Relaxed structures from a DFT study of interstitial H in amorphous In-Ga oxide (In:Ga = 1:1)

They can include metastable forms and reference structures, such as a clean host or a free molecule. Learned potentials proposed many of the starting structures, and made any amorphous part.

A periodic cell (Ga36HIn36O108, charge +1), relaxed in r2SCAN:
181
Lattice="13.2129 0 0 0 13.2129 0 0 0 13.2129" pbc="T T T"
In 5.671 5.825 0.015
O 11.857 11.629 0.048
O 2.716 7.874 0.149
O 1.979 10.996 0.127
O 5.753 0.202 0.223
O 12.804 3.41 0.235
Ga 13.194 5.176 0.202
In 8.179 8.337 0.177
O 8.856 11.999 0.201
In 4.674 2.105 0.517
Ga 12.639 0.037 0.594
O 2.774 0.931 0.629
O 6.322 3.58 0.622
O 11.137 1.152 0.84
O 10.047 7.55 0.801
Ga 2.87 6.245 0.968
In 13.186 10.22 0.984
In 10.072 5.459 1.135
O 6.747 7.235 1.229
In 3.136 9.595 1.232
O 1.235 5.634 1.51
Ga 2.391 12.507 1.528
O 8.284 1.308 1.74
O 3.522 3.506 1.667
Ga 6.727 0.197 1.773
O 4.497 6.01 1.893
O 8.767 9.579 1.859
Ga 8.935 11.395 1.924
O 0.52 12.191 1.891
O 0.186 1.406 2.057
In 11.876 2.82 2.074
O 3.802 11.47 2.137
O 8.369 5.025 2.24
In 2.038 2.304 2.409
In 7.383 3.197 2.415
Ga 10.234 8.576 2.379
O 1.329 9.308 2.38
O 11.467 4.835 2.52
O 11.724 9.593 2.524
O 5.625 1.455 2.593
Ga 5.546 7.443 2.631
O 4.454 8.854 2.647
O 7.367 12.053 2.816
O 10.243 12.195 2.967
Ga 4.205 4.366 3.201
O 2.49 0.386 3.332
Ga 1.098 5.308 3.336
O 0.638 3.547 3.557
O 9.937 7.242 3.561
In 9.338 0.75 3.658
O 5.983 4.214 3.695
In 0.341 0.209 3.762
O 10.909 2.1 3.785
In 4.718 10.624 3.767
O 2.871 5.491 3.889
In 8.163 6.194 3.927
O 0.06 6.563 4.117
In 4.409 0.917 4.23
In 0.627 8.616 4.169
O 8.352 2.65 4.277
O 3.455 2.817 4.261
O 6.317 7.062 4.266
In 11.266 10.766 4.251
In 11.334 5.961 4.494
O 6.479 9.767 4.453
O 9.357 10.325 4.847
In 7.493 11.494 5.035
O 12.759 11.995 4.956
O 5.264 12.413 5.083
Ga 10.18 3.171 5.168
O 9.438 5.006 5.155
O 2.342 7.679 5.232
O 12 8.921 5.187
O 0.252 1.395 5.513
Ga 0.325 3.226 5.483
In 6.772 3.411 5.468
O 8.586 13.158 5.465
O 11.883 4.149 5.559
O 3.94 10.264 5.639
Ga 6.496 8.413 5.699
Ga 2.762 5.95 5.784
O 1.167 10.014 5.823
O 5.168 2.1 6.039
O 1.827 4.204 6.05
O 8.293 7.771 5.98
Ga 3.562 3.223 6.112
O 4.41 4.957 6.272
Ga 2.7 9.127 6.263
Ga 9.074 9.422 6.391
Ga 0.782 11.688 6.377
O 10.365 1.858 6.546
O 11.194 6.673 6.74
Ga 4.241 11.816 6.695
O 2.435 12.579 6.67
O 7.19 4.987 6.833
Ga 11.914 8.399 6.946
O 7.501 10.262 6.888
O 7.582 2.147 6.952
In 9.072 6.19 7.141
O 5.451 7.738 7.11
Ga 8.93 0.681 7.19
In 12.22 1.101 7.302
Ga 5.62 5.884 7.383
O 10.511 9.55 7.549
Ga 5.981 1.248 7.625
O 13.166 3.061 7.62
O 2.437 6.134 7.623
In 11.833 4.697 7.744
O 13.009 12.385 7.732
O 2.985 2.509 7.763
O 4.539 0.138 7.851
O 9.845 4.453 7.958
O 2.888 8.741 8.016
Ga 2.772 0.663 8.061
O 4.908 10.762 8.09
O 10.245 12.797 8.123
O 7.275 13.085 8.131
O 13.21 8.534 8.204
In 1.726 4.174 8.357
In 8.105 3.466 8.486
Ga 1.504 7.455 8.455
Ga 4.635 9.015 8.618
Ga 10.371 11.061 8.707
O 0.172 5.623 8.806
In 6.862 11.086 8.802
O 8.345 6.93 8.989
O 8.999 1.656 9.094
O 5.893 5.409 9.146
O 6.179 2.31 9.256
O 8.803 10.525 9.538
O 1.857 0.396 9.582
O 12.188 1.081 9.564
O 6.288 9.091 9.675
Ga 10.42 0.868 9.921
O 3.108 4.724 9.945
In 0.087 12.48 9.861
O 11.609 10.949 10.099
In 4.945 3.747 10.158
In 8.496 8.6 10.242
In 7.479 0.668 10.257
Ga 7.374 5.908 10.303
O 1.37 7.553 10.303
O 1.095 10.738 10.322
O 8.461 4.29 10.382
O 3.8 9.118 10.441
In 12.995 9.137 10.392
O 11.751 4.358 10.546
Ga 12.849 5.928 10.568
O 11.731 7.406 10.612
O 6.516 12.133 10.773
O 1.354 2.825 11
O 9.552 12.935 11.068
Ga 10.104 3.989 11.209
O 10.519 2.163 11.429
In 3.096 7.225 11.369
Ga 5.492 9.119 11.43
In 2.811 10.791 11.385
O 3.683 12.683 11.399
In 12.62 2.424 11.53
In 2.346 1.04 11.61
Ga 2.427 4.18 11.6
O 6.3 4.72 11.557
O 7.963 7.057 11.647
O 3.92 2.679 11.788
O 0.945 5.437 11.847
O 5.157 7.357 11.863
O 9.87 9.099 11.896
O 7.718 1.778 12.012
In 10.329 11.151 11.953
O 0.25 0.488 12.126
O 7.237 9.679 12.097
Ga 5.283 12.203 12.144
H 7.391 10.634 12.174
Ga 7.543 3.557 12.347
Ga 11.255 7.817 12.431
O 3.478 5.369 12.633
O 12.702 8.955 12.586
O 4.715 10.447 12.559
O 9.242 4.18 12.871
In 9.387 0.865 13.007
O 11.654 6.012 12.952

A periodic cell (Ga36HIn36O108, charge +1), relaxed in HSE06:
181
Lattice="13.2129 0 0 0 13.2129 0 0 0 13.2129" pbc="T T T"
O 11.848 11.632 0.055
O 5.748 0.22 0.221
Ga 13.209 5.168 0.196
O 2.712 7.871 0.206
In 8.179 8.325 0.157
O 1.988 10.966 0.163
O 8.853 11.977 0.205
O 12.774 3.419 0.259
In 4.659 2.103 0.51
Ga 12.631 0.039 0.598
O 2.775 0.924 0.642
O 6.313 3.541 0.635
O 11.127 1.151 0.85
O 10.022 7.53 0.8
Ga 2.88 6.21 0.954
In 13.158 10.23 1.001
In 10.085 5.441 1.113
O 6.758 7.206 1.19
In 3.076 9.571 1.326
O 1.253 5.608 1.506
Ga 2.391 12.501 1.531
O 3.515 3.496 1.672
Ga 6.708 0.181 1.779
O 8.269 1.277 1.76
O 8.735 9.557 1.849
O 4.511 5.996 1.858
Ga 8.895 11.373 1.93
O 0.521 12.201 1.881
O 0.178 1.408 2.081
In 11.872 2.813 2.087
O 8.382 4.969 2.204
O 3.764 11.442 2.181
In 2.034 2.294 2.401
In 7.363 3.166 2.423
Ga 10.2 8.563 2.375
O 1.272 9.312 2.421
O 11.431 4.814 2.53
O 11.67 9.605 2.502
O 5.615 1.44 2.599
Ga 5.56 7.426 2.581
O 4.508 8.864 2.64
O 7.305 12.003 2.803
O 10.19 12.184 2.976
Ga 4.209 4.343 3.202
O 2.49 0.4 3.337
Ga 1.122 5.306 3.335
O 0.656 3.55 3.549
O 9.931 7.225 3.559
In 9.339 0.756 3.651
O 5.984 4.197 3.703
In 0.363 0.204 3.764
O 10.89 2.103 3.783
In 4.764 10.63 3.77
O 2.893 5.49 3.883
In 8.193 6.124 3.87
O 0.068 6.553 4.107
In 4.41 0.922 4.23
O 6.379 7.038 4.193
In 0.632 8.6 4.214
In 11.262 10.763 4.228
O 8.345 2.659 4.278
O 3.467 2.811 4.265
In 11.34 5.954 4.47
O 6.465 9.771 4.564
O 9.366 10.305 4.82
O 12.802 11.948 4.905
In 7.525 11.498 5.05
O 5.261 12.428 5.071
Ga 10.179 3.167 5.167
O 9.441 5.006 5.152
O 2.369 7.683 5.221
O 12.004 8.925 5.182
O 8.589 13.179 5.447
O 0.221 1.396 5.496
Ga 0.327 3.223 5.464
In 6.781 3.407 5.476
O 11.885 4.152 5.535
Ga 6.498 8.302 5.642
O 3.867 10.322 5.589
Ga 2.764 5.949 5.782
O 1.139 9.964 5.904
O 5.18 2.116 6.045
O 1.827 4.207 6.023
O 8.29 7.807 6.027
Ga 3.565 3.224 6.107
O 4.393 4.961 6.302
Ga 2.72 9.127 6.259
Ga 9.08 9.454 6.394
Ga 0.782 11.671 6.366
O 10.365 1.86 6.554
O 11.201 6.683 6.72
Ga 4.239 11.832 6.67
O 2.422 12.569 6.677
O 7.197 4.981 6.838
Ga 11.922 8.411 6.945
O 7.651 10.454 6.938
O 7.591 2.156 6.958
In 9.079 6.207 7.132
O 5.47 7.708 7.076
Ga 8.927 0.671 7.187
In 12.223 1.125 7.302
Ga 5.628 5.871 7.4
O 10.526 9.559 7.542
Ga 5.977 1.262 7.633
O 13.157 3.077 7.589
O 2.366 6.136 7.6
O 2.936 2.489 7.713
In 11.848 4.728 7.689
O 12.997 12.402 7.694
O 4.53 0.149 7.829
O 9.872 4.483 7.942
O 2.933 8.716 8.004
O 4.958 10.767 8.026
Ga 2.763 0.657 8.054
O 10.22 12.785 8.14
O 7.273 13.126 8.142
O 13.202 8.514 8.225
In 1.713 4.174 8.319
In 8.161 3.46 8.459
Ga 1.517 7.475 8.468
Ga 4.639 9.068 8.64
Ga 10.357 11.049 8.714
O 0.149 5.587 8.832
In 6.885 11.127 8.807
O 8.367 6.938 8.985
O 9.017 1.661 9.11
O 5.894 5.418 9.165
O 6.177 2.318 9.258
O 12.188 1.053 9.549
O 1.851 0.395 9.579
O 8.807 10.514 9.572
O 6.28 9.13 9.678
In 0.094 12.464 9.805
Ga 10.427 0.834 9.919
O 3.108 4.633 9.886
O 11.616 10.94 10.088
In 4.964 3.746 10.172
In 8.489 8.601 10.238
In 7.479 0.715 10.25
O 8.469 4.29 10.339
Ga 7.402 5.896 10.281
O 1.402 7.579 10.307
In 13.004 9.136 10.407
O 3.794 9.181 10.449
O 1.088 10.749 10.361
O 11.74 4.337 10.618
Ga 12.816 5.893 10.579
O 11.757 7.404 10.641
O 6.504 12.195 10.741
O 1.339 2.819 11.069
O 9.573 12.917 11.087
Ga 10.079 3.94 11.197
O 10.527 2.133 11.43
In 3.084 7.319 11.418
Ga 5.496 9.172 11.433
In 2.803 10.825 11.427
O 3.661 12.711 11.415
In 2.325 1.05 11.616
In 12.608 2.419 11.572
Ga 2.427 4.194 11.559
O 6.324 4.712 11.572
O 7.925 7.076 11.617
O 3.924 2.691 11.793
O 0.941 5.435 11.836
O 5.128 7.419 11.878
O 9.874 9.089 11.9
O 7.753 1.78 12.017
In 10.341 11.135 11.952
O 7.244 9.691 12.114
Ga 5.285 12.245 12.117
O 0.247 0.507 12.158
H 7.421 10.632 12.248
Ga 7.534 3.543 12.395
Ga 11.267 7.823 12.447
O 4.737 10.504 12.534
O 3.476 5.402 12.581
O 12.696 8.977 12.598
O 9.233 4.195 12.847
In 9.391 0.826 13.012
O 11.684 6.043 13.001
In 5.661 5.859 13.176

A periodic cell (Ga36In36O108), relaxed in r2SCAN:
180
Lattice="13.2129 0 0 0 13.2129 0 0 0 13.2129" pbc="T T T"
In 5.697 5.853 0.01
O 11.845 11.627 0.03
O 2.735 7.878 0.15
O 1.966 11.011 0.14
O 5.782 0.185 0.223
O 12.815 3.427 0.248
Ga 13.18 5.199 0.211
In 8.102 8.428 0.178
O 8.909 12.101 0.257
In 4.685 2.095 0.517
Ga 12.623 0.029 0.589
O 2.773 0.937 0.646
O 6.323 3.593 0.631
O 11.153 1.18 0.834
O 9.986 7.586 0.791
Ga 2.875 6.246 0.964
In 13.179 10.225 0.983
In 10.032 5.502 1.14
In 3.156 9.61 1.214
O 6.721 7.264 1.255
O 1.233 5.653 1.515
Ga 2.38 12.508 1.528
O 8.295 1.364 1.749
O 3.52 3.503 1.667
Ga 6.76 0.222 1.762
O 4.493 6.006 1.897
O 8.771 9.635 1.879
Ga 8.983 11.441 1.947
O 0.502 12.203 1.893
O 0.179 1.423 2.074
In 11.871 2.843 2.078
O 3.795 11.48 2.148
O 8.347 5.075 2.272
In 2.032 2.308 2.409
In 7.387 3.236 2.423
Ga 10.221 8.597 2.361
O 1.335 9.325 2.38
O 11.439 4.855 2.517
O 11.72 9.605 2.528
O 5.623 1.456 2.583
Ga 5.528 7.446 2.657
O 4.412 8.842 2.674
O 7.431 12.128 2.849
O 10.291 12.231 3.002
Ga 4.197 4.373 3.193
O 2.478 0.389 3.341
Ga 1.1 5.324 3.34
O 0.632 3.566 3.56
O 9.94 7.274 3.563
In 9.328 0.77 3.67
O 5.967 4.221 3.701
In 0.326 0.217 3.766
O 10.898 2.127 3.789
In 4.695 10.62 3.774
O 2.87 5.497 3.899
In 8.164 6.242 3.971
O 0.058 6.577 4.119
In 4.406 0.925 4.219
In 0.639 8.628 4.166
O 8.347 2.678 4.289
O 3.446 2.822 4.263
O 6.307 7.089 4.293
In 11.27 10.767 4.267
O 6.476 9.788 4.425
In 11.327 5.981 4.49
O 9.355 10.363 4.875
In 7.482 11.516 5.031
O 12.767 11.999 4.97
O 5.252 12.421 5.079
Ga 10.169 3.197 5.17
O 9.448 5.032 5.167
O 2.341 7.684 5.243
O 12.014 8.928 5.189
O 0.236 1.408 5.516
Ga 0.318 3.238 5.483
In 6.764 3.439 5.474
O 8.577 13.18 5.474
O 11.885 4.17 5.564
Ga 6.492 8.471 5.728
O 3.944 10.263 5.651
Ga 2.765 5.955 5.794
O 1.175 10.022 5.833
O 5.168 2.109 6.034
O 8.297 7.789 5.982
Ga 3.559 3.225 6.114
O 1.824 4.21 6.054
O 4.404 4.959 6.291
Ga 2.703 9.128 6.278
Ga 9.063 9.446 6.409
Ga 0.784 11.696 6.39
O 10.361 1.884 6.552
Ga 4.235 11.831 6.694
O 2.433 12.591 6.671
O 7.199 5.032 6.806
O 11.188 6.695 6.755
O 7.441 10.23 6.862
O 7.58 2.183 6.957
Ga 11.913 8.42 6.953
O 5.425 7.748 7.096
Ga 8.925 0.702 7.196
In 9.064 6.239 7.193
In 12.211 1.108 7.311
Ga 5.629 5.907 7.382
O 10.525 9.592 7.528
Ga 5.988 1.256 7.62
O 13.155 3.072 7.627
O 2.422 6.145 7.63
In 11.822 4.713 7.739
O 13.024 12.404 7.748
O 4.537 0.158 7.842
O 2.969 2.51 7.761
O 9.834 4.49 7.989
O 2.871 8.751 8.036
Ga 2.772 0.666 8.072
O 4.873 10.789 8.096
O 10.259 12.821 8.122
O 7.28 13.091 8.094
O 13.201 8.55 8.218
In 1.718 4.181 8.358
In 8.091 3.489 8.502
Ga 1.488 7.463 8.467
Ga 4.606 9.045 8.649
Ga 10.366 11.078 8.72
O 0.162 5.628 8.812
In 6.838 11.092 8.808
O 8.33 6.984 9.034
O 8.993 1.672 9.091
O 5.935 5.376 9.13
O 6.176 2.315 9.253
O 8.786 10.527 9.484
O 1.877 0.378 9.602
O 12.188 1.092 9.575
O 6.244 9.095 9.628
Ga 10.415 0.876 9.916
O 3.104 4.716 9.944
In 0.081 12.487 9.887
O 11.601 10.978 10.112
In 4.946 3.75 10.162
In 7.474 0.678 10.258
Ga 7.394 5.916 10.329
O 1.363 7.553 10.313
O 8.468 4.282 10.407
In 8.388 8.657 10.359
In 12.977 9.154 10.422
O 1.09 10.744 10.351
O 3.804 9.139 10.476
O 11.757 4.369 10.58
Ga 12.854 5.942 10.577
O 11.735 7.411 10.626
O 6.434 12.191 10.682
O 1.363 2.818 11.018
O 9.52 12.958 11.057
Ga 10.109 4.001 11.237
O 10.524 2.17 11.43
In 3.102 7.241 11.367
In 2.822 10.806 11.4
In 12.627 2.43 11.548
Ga 5.545 9.113 11.47
O 3.713 12.675 11.468
In 2.369 1.03 11.622
Ga 2.426 4.184 11.608
O 6.286 4.707 11.557
O 8.026 6.946 11.727
O 3.927 2.674 11.794
O 5.16 7.32 11.81
O 0.939 5.439 11.857
O 9.901 9.13 11.886
O 7.708 1.792 12.014
O 7.239 9.624 12.007
In 10.244 11.179 11.973
O 0.255 0.489 12.132
Ga 5.35 12.135 12.163
Ga 7.541 3.569 12.35
Ga 11.226 7.836 12.437
O 3.474 5.367 12.635
O 12.714 8.93 12.611
O 4.698 10.42 12.617
O 9.251 4.144 12.911
In 9.393 0.926 13.009
O 11.635 6.037 12.985

A periodic cell (Ga36HIn36O108, charge -1), relaxed in r2SCAN:
181
Lattice="13.2129 0 0 0 13.2129 0 0 0 13.2129" pbc="T T T"
O 2.734 7.845 0.149
O 1.89 10.944 0.138
O 5.824 0.215 0.172
O 12.808 3.4 0.236
Ga 13.156 5.174 0.191
In 8.114 8.442 0.193
O 8.923 12.057 0.293
In 4.714 2.059 0.504
O 2.76 0.888 0.638
O 6.298 3.644 0.57
Ga 12.553 13.204 0.586
O 11.107 1.158 0.839
O 9.966 7.574 0.84
Ga 2.859 6.205 0.953
In 13.079 10.182 0.997
In 9.991 5.502 1.222
O 6.728 7.223 1.189
In 2.99 9.528 1.332
O 1.216 5.612 1.502
Ga 2.261 12.474 1.496
O 3.525 3.471 1.649
O 8.209 1.326 1.69
Ga 6.651 0 1.861
O 4.481 5.996 1.879
O 8.753 9.665 1.912
O 0.406 12.172 1.886
O 0.159 1.403 2.048
Ga 9.188 11.448 1.987
In 11.844 2.812 2.062
H 5.737 11.812 2.227
O 8.318 4.998 2.323
In 2.015 2.29 2.37
In 7.353 3.148 2.373
O 1.172 9.125 2.35
O 3.323 11.315 2.386
O 11.462 4.83 2.524
Ga 10.13 8.557 2.453
O 11.64 9.558 2.538
O 5.612 1.425 2.569
Ga 5.539 7.445 2.578
O 4.506 8.894 2.604
O 10.55 12.254 2.976
O 7.869 12.348 3.061
Ga 4.192 4.349 3.182
Ga 1.08 5.285 3.328
O 2.431 0.441 3.354
In 9.322 0.712 3.635
O 0.636 3.525 3.558
O 9.855 7.175 3.591
In 4.862 10.729 3.628
O 5.966 4.188 3.667
In 0.277 0.221 3.76
O 10.913 2.071 3.795
O 2.852 5.468 3.881
In 8.085 6.056 4.083
In 4.372 0.923 4.203
O 0.076 6.517 4.188
O 6.307 7.117 4.215
In 0.65 8.57 4.231
O 8.351 2.624 4.268
O 3.463 2.831 4.277
In 11.345 10.75 4.278
In 11.326 5.947 4.5
O 6.548 9.852 4.509
O 9.423 10.359 4.848
O 12.856 11.953 4.979
In 7.571 11.58 5.113
O 5.326 12.499 5.098
Ga 10.195 3.135 5.171
O 9.534 4.946 5.168
O 2.426 7.684 5.192
O 12.02 8.884 5.214
In 6.779 3.381 5.435
O 0.228 1.384 5.531
Ga 0.333 3.209 5.482
O 3.969 10.336 5.507
O 8.71 0.005 5.563
O 11.921 4.141 5.585
Ga 6.495 8.41 5.631
Ga 2.751 5.942 5.775
O 1.201 9.96 5.887
O 8.299 7.852 6.014
O 5.179 2.11 6.059
Ga 3.57 3.213 6.128
O 1.83 4.181 6.063
Ga 2.818 9.152 6.19
O 4.376 4.958 6.294
O 7.207 5.28 6.316
Ga 9.103 9.481 6.399
Ga 0.838 11.662 6.404
O 10.407 1.93 6.634
Ga 4.283 11.838 6.633
O 2.465 12.58 6.673
O 11.167 6.676 6.776
O 7.63 10.424 6.945
O 7.581 2.268 7.01
Ga 11.909 8.389 6.982
O 5.46 7.739 7.059
Ga 5.706 5.892 7.238
In 9.052 6.257 7.172
Ga 8.971 0.739 7.257
In 12.242 1.08 7.345
Ga 5.997 1.252 7.631
O 2.356 6.161 7.595
O 10.544 9.584 7.556
O 13.159 3.035 7.665
In 11.773 4.64 7.746
O 2.986 2.504 7.785
O 13.054 12.371 7.758
O 4.556 0.139 7.851
O 9.759 4.519 8.023
O 2.929 8.766 7.965
O 4.946 10.769 8.005
Ga 2.795 0.646 8.081
O 7.305 13.13 8.115
O 13.196 8.55 8.242
O 10.291 12.826 8.189
In 1.702 4.184 8.345
Ga 1.53 7.539 8.436
In 8.067 3.479 8.616
Ga 4.634 9.069 8.639
Ga 10.376 11.066 8.739
O 0.118 5.576 8.798
In 6.876 11.112 8.82
O 6.229 5.083 8.873
O 8.314 6.986 9.027
O 9.015 1.675 9.118
O 6.166 2.231 9.305
O 1.872 0.369 9.599
O 12.2 1.064 9.617
O 6.256 9.107 9.625
O 8.824 10.546 9.592
O 3.145 4.721 9.916
In 0.092 12.451 9.9
Ga 10.421 0.864 9.961
In 4.951 3.704 10.11
O 11.609 10.958 10.134
In 7.473 0.657 10.277
Ga 7.469 5.888 10.324
O 1.381 7.541 10.281
O 1.102 10.704 10.348
In 8.38 8.647 10.372
In 12.965 9.131 10.447
O 8.53 4.273 10.502
O 3.806 9.143 10.452
O 11.768 4.337 10.608
Ga 12.854 5.915 10.553
O 11.733 7.378 10.639
O 6.421 12.172 10.673
O 1.374 2.811 11.006
O 9.478 12.964 11.084
Ga 10.16 3.983 11.355
In 3.101 7.247 11.36
In 2.811 10.775 11.447
O 10.533 2.144 11.474
In 12.641 2.39 11.54
O 6.272 4.731 11.458
Ga 5.538 9.123 11.473
O 3.69 12.657 11.462
In 2.365 1.018 11.622
Ga 2.446 4.172 11.584
O 8.043 6.936 11.725
O 3.925 2.667 11.784
O 0.938 5.43 11.847
O 5.161 7.31 11.76
O 9.893 9.091 11.913
In 10.177 11.156 11.947
O 7.7 1.823 11.981
O 7.236 9.61 12.011
O 0.249 0.457 12.148
Ga 5.336 12.146 12.159
Ga 7.544 3.596 12.316
Ga 11.207 7.792 12.46
O 3.476 5.358 12.616
O 12.704 8.873 12.62
O 4.694 10.433 12.601
O 9.245 4.122 12.988
O 11.588 5.995 13.006
In 9.313 0.911 13.05
In 5.679 5.828 13.18
O 11.794 11.589 13.21

A periodic cell (Ga36HIn36O108, charge -1), relaxed in HSE06:
181
Lattice="13.2129 0 0 0 13.2129 0 0 0 13.2129" pbc="T T T"
O 11.803 11.594 0.007
O 5.822 0.234 0.171
Ga 13.17 5.167 0.192
O 2.721 7.839 0.205
In 8.113 8.44 0.183
O 1.908 10.918 0.176
O 12.792 3.406 0.26
O 8.948 12.047 0.295
In 4.704 2.064 0.501
O 6.294 3.629 0.571
Ga 12.558 13.209 0.591
O 2.764 0.878 0.65
O 11.109 1.159 0.834
O 9.941 7.562 0.834
Ga 2.872 6.174 0.948
In 13.063 10.193 1.016
In 10 5.492 1.203
O 6.72 7.223 1.15
In 2.942 9.503 1.413
O 1.234 5.591 1.503
Ga 2.273 12.463 1.505
O 8.204 1.323 1.692
O 3.516 3.462 1.657
Ga 6.638 0.012 1.862
O 4.495 5.983 1.856
O 8.738 9.654 1.907
O 0.416 12.182 1.88
Ga 9.172 11.437 1.992
O 0.154 1.403 2.076
In 11.837 2.797 2.069
H 5.704 11.826 2.238
O 8.329 4.98 2.301
In 2.011 2.28 2.363
In 7.348 3.145 2.37
Ga 10.113 8.547 2.444
O 1.126 9.142 2.397
O 3.305 11.298 2.424
O 11.429 4.802 2.526
Ga 5.548 7.436 2.547
O 11.6 9.575 2.524
O 5.602 1.43 2.566
O 4.519 8.888 2.609
O 10.519 12.248 2.989
O 7.849 12.341 3.051
Ga 4.198 4.331 3.185
Ga 1.106 5.284 3.331
O 2.44 0.452 3.358
In 9.305 0.707 3.629
O 0.659 3.529 3.555
O 9.868 7.167 3.588
In 4.869 10.727 3.636
O 5.968 4.172 3.669
In 0.308 0.211 3.764
O 10.883 2.067 3.781
O 2.874 5.469 3.881
In 8.117 6.029 4.052
In 4.38 0.93 4.196
O 0.076 6.51 4.17
O 6.367 7.11 4.156
O 8.34 2.624 4.262
O 3.478 2.825 4.285
In 0.653 8.557 4.275
In 11.342 10.748 4.267
In 11.332 5.92 4.465
O 6.535 9.856 4.545
O 9.432 10.359 4.852
O 12.895 11.913 4.936
In 7.587 11.572 5.104
O 5.307 12.51 5.086
Ga 10.19 3.123 5.162
O 9.543 4.938 5.156
O 2.437 7.68 5.195
O 12.034 8.903 5.225
In 6.791 3.377 5.436
O 8.691 0.013 5.55
O 0.204 1.383 5.515
Ga 0.337 3.204 5.467
O 3.954 10.354 5.502
O 11.923 4.135 5.561
Ga 6.507 8.364 5.595
Ga 2.757 5.939 5.78
O 1.212 9.934 5.932
O 1.83 4.182 6.045
O 8.308 7.866 6.028
O 5.195 2.13 6.067
Ga 3.577 3.214 6.127
Ga 2.844 9.143 6.192
O 4.363 4.961 6.324
O 7.217 5.267 6.313
Ga 9.1 9.495 6.407
Ga 0.842 11.648 6.391
O 10.406 1.918 6.627
Ga 4.279 11.854 6.621
O 2.458 12.57 6.682
O 11.17 6.677 6.763
O 7.591 2.273 7.014
O 5.475 7.713 7.003
Ga 11.905 8.391 6.987
O 7.677 10.496 6.956
Ga 5.722 5.888 7.235
In 9.056 6.266 7.164
Ga 8.969 0.725 7.251
In 12.245 1.099 7.339
Ga 5.999 1.265 7.638
O 13.147 3.047 7.637
O 2.285 6.159 7.579
O 10.544 9.583 7.554
O 2.942 2.488 7.744
In 11.78 4.665 7.693
O 13.048 12.386 7.722
O 4.55 0.159 7.83
O 9.777 4.536 8.012
O 2.958 8.738 7.963
O 4.953 10.797 7.998
Ga 2.789 0.644 8.077
O 7.304 13.15 8.122
O 10.271 12.807 8.194
In 1.688 4.183 8.315
O 13.187 8.534 8.258
Ga 1.534 7.552 8.448
In 8.106 3.469 8.599
Ga 4.596 9.145 8.698
Ga 10.361 11.051 8.747
O 0.091 5.533 8.825
In 6.883 11.13 8.815
O 6.24 5.094 8.878
O 8.334 6.996 9.018
O 9.031 1.669 9.121
O 6.173 2.241 9.306
O 1.87 0.368 9.598
O 12.202 1.037 9.603
O 6.229 9.135 9.633
O 8.81 10.522 9.582
In 0.1 12.438 9.846
O 3.143 4.646 9.871
Ga 10.43 0.831 9.954
In 4.969 3.705 10.117
O 11.612 10.949 10.123
In 7.488 0.676 10.271
Ga 7.488 5.88 10.294
O 1.402 7.559 10.287
In 8.37 8.647 10.375
O 1.094 10.718 10.388
O 8.53 4.265 10.477
In 12.973 9.132 10.46
O 3.777 9.196 10.481
Ga 12.828 5.886 10.568
O 11.763 4.322 10.688
O 11.758 7.379 10.667
O 6.421 12.209 10.656
O 1.362 2.803 11.064
O 9.491 12.942 11.087
Ga 10.136 3.936 11.343
In 3.078 7.317 11.412
O 10.543 2.114 11.47
O 6.282 4.73 11.463
Ga 5.54 9.158 11.486
In 2.802 10.81 11.49
O 3.674 12.681 11.473
In 2.35 1.027 11.63
In 12.634 2.385 11.581
Ga 2.448 4.18 11.555
O 8.008 6.948 11.694
O 3.929 2.674 11.788
O 0.937 5.427 11.842
O 5.123 7.357 11.779
O 9.899 9.092 11.912
O 7.735 1.825 11.976
O 7.247 9.606 12.009
In 10.203 11.149 11.959
Ga 5.338 12.185 12.138
O 0.253 0.476 12.176
Ga 7.535 3.588 12.333
Ga 11.22 7.804 12.473
O 3.473 5.38 12.58
O 12.7 8.903 12.63
O 4.719 10.481 12.581
O 9.236 4.136 12.967
In 9.319 0.887 13.055
In 5.675 5.851 13.142
O 11.623 6.035 13.062
